Relaxed point defects in Ba2Ru3O10 (C2/m)

Each is one defect in a periodic cell, named by the atoms that it adds and removes. Nearby atoms may have rearranged, and its site needn't be the most stable one. Unless it was free, the lattice is the bulk crystal's, which may come from another functional.

One O vacancy (Ba8O39Ru12, net moment 0.1 μB), relaxed in r2SCAN:
59
Lattice="9.1855 -2.9714 0.0312 2.9454 5.846 -7.2428 -3.0004 5.8663 7.2366" pbc="T T T"
O 7.541 4.349 -7.217
O 2.811 5.827 -6.008
O 6.364 2.941 -5.276
Ba 9.205 3.014 -5.258
Ba 5.976 5.805 -5.068
O 4.128 7.343 -3.959
O 3.978 4.361 -3.948
O 10.517 1.123 -3.821
Ru 3.079 2.849 -3.819
O 1.448 7.569 -3.595
O 7.967 1.363 -3.396
Ru 9.057 5.858 -3.36
O 8.01 4.427 -3.261
Ru 9.193 0.046 -3.167
Ba 6.173 2.826 -2.161
Ba 2.772 5.845 -1.977
O 5.628 5.879 -2.039
O 3.226 3.004 -1.896
O 3.345 8.643 -1.862
O 9.271 -0.048 -1.35
O 9.237 5.812 -1.367
O 9.266 2.864 -1.145
Ru 5.855 5.823 -0.265
O 7.256 -1.438 -0.118
Ru 5.909 -0.045 -0.1
O 7.25 1.329 -0.121
O 4.595 1.457 -0.062
O 7.196 4.447 -0.103
O 7.188 7.167 -0.084
Ru 9.138 4.398 0.03
Ru -0.056 10.171 0.021
Ru -0.009 1.46 0.062
O 1.923 1.537 0.143
Ru 3.248 2.918 0.145
Ru -0.026 4.366 0.069
O 4.588 4.417 0.095
O 1.884 7.397 0.134
Ru 3.214 8.767 0.137
O 1.879 10.157 0.119
O 1.899 4.291 0.168
O 4.591 7.199 0.249
O -0.144 5.869 1.239
O -0.142 8.736 1.435
O -0.148 2.908 1.45
O 5.873 0.01 1.94
Ba 6.363 2.783 1.983
O 3.45 2.867 1.953
Ba 2.934 5.862 2.165
O 5.143 4.718 3.287
Ru 0.081 2.863 3.438
O 1.104 4.314 3.354
O 1.249 7.405 3.392
O -1.493 4.118 3.687
O -1.479 7.587 3.697
O 5.021 1.405 3.981
Ba 3.199 3.009 5.012
Ba -0.118 5.826 5.299
O 2.773 5.783 5.309
O 6.281 2.881 6.096
